Relaxed surfaces of Rb4SbBiLa2F16 (P1)

Miller indices refer to the conventional cell with roughly a = 7.6 Å, b = 15.8 Å, c = 7.7 Å, alpha = 90.0°, beta = 120.8°, gamma = 89.4°. A slab's termination, or an adsorbate's site, needn't be the most stable one. Unless it was free, the lattice is the bulk crystal's, which may come from another functional.

A (010) slab (2 Bi, 32 F, 4 La, 8 Rb and 2 Sb atoms), relaxed in PBEsol with the first 17 atoms held:
48
Lattice="7.5378 0 0 3.613 6.635 0 0 0 30.1801" pbc="T T F"
La 5.222 1.102 12.081
La 3.257 4.417 12.083
F 3.478 2.308 13.247
F 9.045 5.621 13.243
F 4.141 4.946 14.149
F 6.101 1.616 14.153
Rb 1.328 1.017 14.318
Rb 6.899 4.325 14.344
Rb 9.698 6.008 15.95
Rb 4.118 2.737 15.963
F 8.854 3.202 16.114
F 6.957 6.593 16.201
F 0.865 0.351 16.981
F 6.354 3.77 16.988
F 2.855 1.72 18.115
Sb 6.035 6.374 18.119
Bi 7.916 2.931 18.166
Rb 5.404 1.209 8.101
Rb 3.443 4.525 8.103
F 0.388 0.463 8.248
F 5.966 3.783 8.251
F 8.782 3.214 9.001
F 6.819 6.532 9
La 1.467 1.105 10.165
La 7.042 4.423 10.17
F 6.641 1.944 10.29
F 4.678 5.26 10.292
F 3.611 2.382 10.496
F 9.185 5.697 10.495
F 8.696 3.166 11.708
F 6.731 6.491 11.707
F 7.594 0.268 12.031
F 5.636 3.587 12.036
F 8.568 5.065 18.213
F 6.198 1.277 18.377
F 4.088 4.569 18.64
F 1.142 0.532 19.701
F 4.123 0.313 19.873
F 6.73 3.794 19.906
F 2.212 3.476 20.004
Bi 9.807 6.258 20.031
Sb 4.218 3.064 20.162
F 4.267 4.705 21.319
F 6.409 1.268 21.365
F 3.424 2.269 21.949
F 8.849 5.458 21.854
Rb 6.332 6.3 21.962
Rb 8.284 2.923 22.125

A (010) slab (2 Bi, 32 F, 4 La, 8 Rb and 2 Sb atoms), relaxed in PBEsol with the first 16 atoms held:
48
Lattice="7.5378 0 0 3.613 6.635 0 0 0 30.1575" pbc="T T F"
F 2.064 3.382 12.048
Sb 4.093 2.985 12.069
F 6.195 1.305 13.186
F 4.163 4.679 13.158
F 3.48 2.296 14.019
F 8.956 5.497 14.006
Rb 8.105 2.853 14.231
Rb 6.185 6.19 14.18
Rb 5.389 1.175 15.814
Rb 3.408 4.52 15.846
F 0.607 0.587 16.009
F 6.161 3.915 16.013
F 8.797 3.227 16.922
F 6.839 6.546 16.916
La 1.479 1.115 18.08
La 7.049 4.433 18.079
Rb 9.552 5.817 8.106
Rb 3.985 2.59 8.166
F 8.931 3.207 8.236
F 7.023 6.596 8.339
F 0.799 0.185 8.831
F 6.286 3.641 8.84
Bi 7.779 2.82 10.103
Sb 5.895 6.252 10.067
F 5.977 1.095 10.223
F 2.649 1.608 10.188
F 8.382 4.941 10.272
F 3.863 4.388 10.463
F 0.851 0.392 11.574
F 6.439 3.687 11.759
F 3.945 0.157 11.944
Bi 9.66 6.184 11.978
F 6.638 1.942 18.122
F 4.676 5.263 18.132
F 3.575 2.366 18.453
F 9.154 5.679 18.451
F 8.658 3.149 19.667
F 6.699 6.467 19.663
F 7.594 0.27 19.871
F 5.632 3.585 19.87
La 5.231 1.106 19.99
La 3.266 4.423 19.996
F 3.49 2.314 21.16
F 9.064 5.633 21.159
F 6.305 1.743 21.911
F 4.344 5.061 21.914
Rb 1.293 0.999 22.06
Rb 6.869 4.315 22.06

A (10-1) slab (4 Bi, 64 F, 8 La, 16 Rb and 4 Sb atoms), relaxed in PBEsol with the first 42 atoms held:
96
Lattice="7.5378 0 0 -0.1627 15.8635 0 0 0 29.8532" pbc="T T F"
Rb 3.792 11.058 12.281
Rb 0.404 4.79 12.462
Bi 0.053 8.854 12.46
Sb 3.931 6.95 12.608
F 0.991 10.903 12.745
F 0.814 15.267 12.728
F 1.097 2.096 12.817
F 1.902 6.969 13.005
F 5.311 14.976 13.158
F 6.32 7.192 13.341
F 6.029 10.026 13.307
F 5.999 3 13.511
Rb 6.574 12.667 13.88
La 6.886 0.93 14.015
La 2.931 14.927 13.987
Rb 3.245 3.163 14.117
F 3.722 8.478 14.082
F 4 5.849 14.294
F 3.816 12.857 14.501
F 0.711 8.796 14.585
F 4.514 0.875 14.845
F 1.255 4.996 15.107
F 1.182 13.759 15.183
F 1.47 0.59 15.268
Rb 1.835 11.05 15.552
Rb 6.023 4.818 15.799
Bi 1.959 7.024 15.805
Sb 5.709 8.877 15.903
F 6.676 2.08 16.136
F 6.632 10.794 16.135
F 6.389 15.247 16.054
F 7.392 7.055 16.405
F 4.152 10.012 16.522
F 3.344 14.957 16.476
F 4.366 7.348 16.697
F 4.058 2.982 16.818
Rb 4.616 12.67 17.207
La 4.929 0.907 17.332
La 0.972 14.907 17.307
Rb 1.302 3.173 17.408
F 1.904 8.673 17.426
F 2.107 5.8 17.555
F 4.92 8.815 7.721
F 4.958 5.359 8.264
Rb 5.739 11.136 8.658
Sb 2.322 9.079 8.837
F 0.707 10.296 8.808
F 0.936 7.457 8.923
Bi 5.839 7.208 8.977
Rb 2.341 4.808 9.077
F 3.221 10.877 9.434
F 2.917 15.229 9.629
F 3.057 2.241 9.745
F 3.783 7.377 9.687
F 7.2 15.274 9.732
F 0.447 2.984 10.08
Rb 1.151 12.918 10.38
F 6.07 8.915 10.539
Rb 5.325 3.375 10.628
La 1.411 1.004 10.723
F 5.806 12.954 10.716
F 6.137 6.044 10.786
F 2.097 9.004 10.801
La 4.93 15.066 10.803
F 6.421 1.009 11.526
F 3.343 5.078 11.801
F 3.268 13.718 11.871
F 3.471 0.607 12.036
F 1.862 12.821 17.672
F 6.144 8.889 17.833
F 2.534 0.862 18.166
F 6.784 13.72 18.536
F 7.106 0.573 18.589
F 6.795 4.782 18.737
Bi 3.486 8.739 19.032
F 4.495 15.189 19.064
F 4.683 2.025 19.351
Rb 3.831 4.656 19.487
F 4.401 10.752 19.459
Sb 7.292 6.796 19.591
F 5.282 6.874 19.588
Rb 7.07 10.908 19.564
F 1.509 14.755 19.68
F 1.972 9.869 19.929
F 2.52 7.174 20.127
F 2.245 2.665 20.54
La 3.138 0.569 20.599
La 6.478 14.958 20.614
F 7.001 8.402 20.74
Rb 2.537 12.415 20.792
Rb 7.131 2.952 21.05
F 7.275 5.717 21.222
F 7.268 13.039 21.371
F 4.182 14.422 21.446
F 0.847 0.421 21.575
F 5.345 0.899 21.58

A (100) slab (4 Bi, 64 F, 8 La, 16 Rb and 4 Sb atoms), relaxed in PBEsol with the first 32 atoms held:
96
Lattice="7.7088 0 0 0.0093 15.8643 0 0 0 28.9267" pbc="T T F"
Rb 0.224 4.911 12.634
Rb 4.121 4.925 12.653
La 2.151 1.045 12.819
La 6.006 1.047 12.815
Bi 0.403 8.938 12.834
Sb 4.356 9.034 12.902
Rb 6.027 12.813 13.047
Rb 2.139 12.781 13.05
F 5.722 7.504 13.486
F 1.816 7.288 13.626
F 2.147 3.129 13.812
F 6.01 3.125 13.82
F 5.779 10.135 13.811
F 1.84 10.163 13.842
F 0.229 1.019 14.437
F 4.08 1.023 14.441
F 2.164 15.104 14.487
F 6.02 15.114 14.489
F 3.872 5.98 15.091
F 7.595 5.973 15.113
F 0.229 13.001 15.12
F 4.104 13.005 15.107
F 3.769 8.817 15.334
F 7.652 8.639 15.363
Rb 0.224 3.32 15.884
Rb 4.072 3.345 15.875
Bi 2.354 7.169 15.994
Sb 6.275 7.124 16.127
La 0.24 15.085 16.113
La 4.098 15.084 16.109
Rb 2.201 11.237 16.261
Rb 6.05 11.187 16.308
F 4.067 0.645 8.266
F 0.218 0.724 8.282
F 7.483 5.897 8.352
F 3.789 5.975 8.503
F 0.209 13.044 8.656
F 4.032 12.973 8.702
F 7.272 8.746 8.853
F 3.628 8.597 8.955
Rb 4.079 3.154 9.249
Rb 0.208 3.253 9.209
Rb 5.985 11.157 9.435
Bi 6.172 7.031 9.545
Rb 2.073 11.105 9.468
Sb 2.442 7.037 9.576
La 4.066 14.936 9.783
La 0.218 14.985 9.769
F 2.154 0.57 10.437
F 5.982 0.572 10.433
F 2.143 5.036 10.403
F 5.971 4.907 10.458
F 6.005 13.785 10.534
F 2.126 13.781 10.551
F 3.825 6.982 11.01
F 7.635 7.058 11.107
F 1.918 8.817 11.245
F 5.702 8.971 11.341
F 0.225 2.172 11.838
F 0.16 10.914 11.827
F 4.073 2.179 11.855
F 4.057 10.943 12.016
F 0.219 15.328 12.193
F 4.085 15.321 12.2
F 2.146 0.817 16.725
F 6.006 0.801 16.737
F 2.099 5.17 16.972
F 5.966 5.259 17.064
F 2.164 13.956 17.071
F 6.023 13.957 17.091
F 0.009 7.16 17.549
F 3.803 7.311 17.673
F 5.872 9.072 17.894
F 1.799 9.176 17.902
F 0.193 2.365 18.39
F 4.08 2.354 18.378
F 4.079 11.193 18.424
F 0.248 15.573 18.495
F 4.065 15.562 18.493
F 0.254 11.182 18.617
La 2.139 1.217 19.141
La 5.995 1.154 19.16
Bi 4.313 9.061 19.349
Rb 4.038 5.003 19.438
Sb 0.535 9.208 19.446
Rb 0.156 5.036 19.511
Rb 5.99 12.886 19.728
Rb 2.215 13.031 19.683
F 1.721 7.619 20.007
F 5.396 7.36 20.091
F 2.114 3.179 20.225
F 5.98 3.106 20.256
F 1.893 10.243 20.477
F 5.646 10.216 20.54
F 6.007 15.419 20.65
F 2.163 15.527 20.674

A (001) slab (4 Bi, 64 F, 8 La, 16 Rb and 4 Sb atoms), relaxed in PBEsol with the first 42 atoms held:
96
Lattice="7.5549 0 0 0.1717 15.8634 0 0 0 29.7784" pbc="T T F"
F 4.155 5.846 12.334
Rb 4.962 3.185 12.437
F 4.426 8.51 12.414
La 1.315 0.95 12.518
La 5.291 14.947 12.547
Rb 1.649 12.713 12.625
F 2.202 3.019 13.03
F 1.815 7.401 13.109
F 2.15 10.029 13.228
F 6.309 6.987 13.421
F 2.909 15.001 13.371
F 7.123 2.121 13.715
F 7.286 10.893 13.763
F 7.411 15.289 13.798
Sb 4.362 6.995 13.987
Sb 0.629 8.944 13.983
Rb 0.251 4.839 14.055
Rb 4.445 11.057 14.275
F 4.782 0.627 14.57
F 4.996 5.081 14.703
F 5.07 13.795 14.664
F 1.725 0.921 15.005
F 5.618 8.821 15.209
F 2.435 12.896 15.332
F 2.228 5.873 15.519
Rb 2.976 3.229 15.748
F 2.414 8.707 15.734
La 6.898 0.967 15.83
La 3.314 14.965 15.852
Rb 7.214 12.7 15.965
F 0.216 3.042 16.344
F 7.486 7.204 16.535
F 0.158 10.077 16.626
F 0.93 15.01 16.681
F 4.419 7.102 16.847
F 5.14 2.136 17.019
F 5.16 10.899 17.041
F 5.431 15.304 17.113
Bi 2.238 7.061 17.286
Bi 6.098 8.868 17.343
Rb 5.793 4.845 17.392
Rb 2.432 11.126 17.557
F 1.299 0.46 8.165
F 5.444 0.71 8.327
F 5.955 13.387 8.27
F 6.431 5.683 8.642
F 6.656 8.504 8.838
F 1.139 13.3 8.784
Rb 6.773 3.068 8.954
La 7.252 14.929 9.226
Rb 3.586 12.49 9.326
La 3.274 0.833 9.359
Rb 6.911 11.056 9.44
F 4.124 2.903 9.643
F 3.999 7.173 9.837
F 1.093 7.146 10.058
F 4.332 9.936 10.066
F 4.746 14.922 10.186
Bi 6.438 6.981 10.252
F 1.523 2.123 10.427
F 1.797 10.638 10.358
Rb 2.308 4.814 10.521
F 1.862 15.304 10.683
Bi 2.774 8.739 10.849
F 7.079 4.885 11.223
F 6.712 0.632 11.288
F 6.978 13.774 11.314
F 3.707 0.956 11.755
F 7.595 8.925 12.072
F 4.338 12.914 12.152
F 2.759 0.651 17.815
F 2.982 13.765 17.962
F 2.971 5.08 18.086
F 7.364 1.02 18.305
F 3.747 9.046 18.781
F 0.332 6.015 19.042
La 1.32 15.088 19.041
La 4.845 1.031 19.113
Rb 0.977 3.347 19.133
F 0.451 12.97 19.139
F 0.397 8.712 19.284
Rb 5.109 12.966 19.419
F 5.847 2.994 19.746
F 3.223 2.257 20.128
F 2.428 7.253 20.08
F 6.599 15.295 20.102
F 3.334 15.25 20.207
F 5.191 7.461 20.264
F 5.611 10.177 20.448
F 3.09 10.936 20.419
Rb 3.973 4.808 20.719
Sb 3.969 9.045 20.75
Sb 0.505 7.141 20.781
Rb 0.525 10.999 21.046
F 1.387 5.458 21.563
F 1.424 8.646 21.956
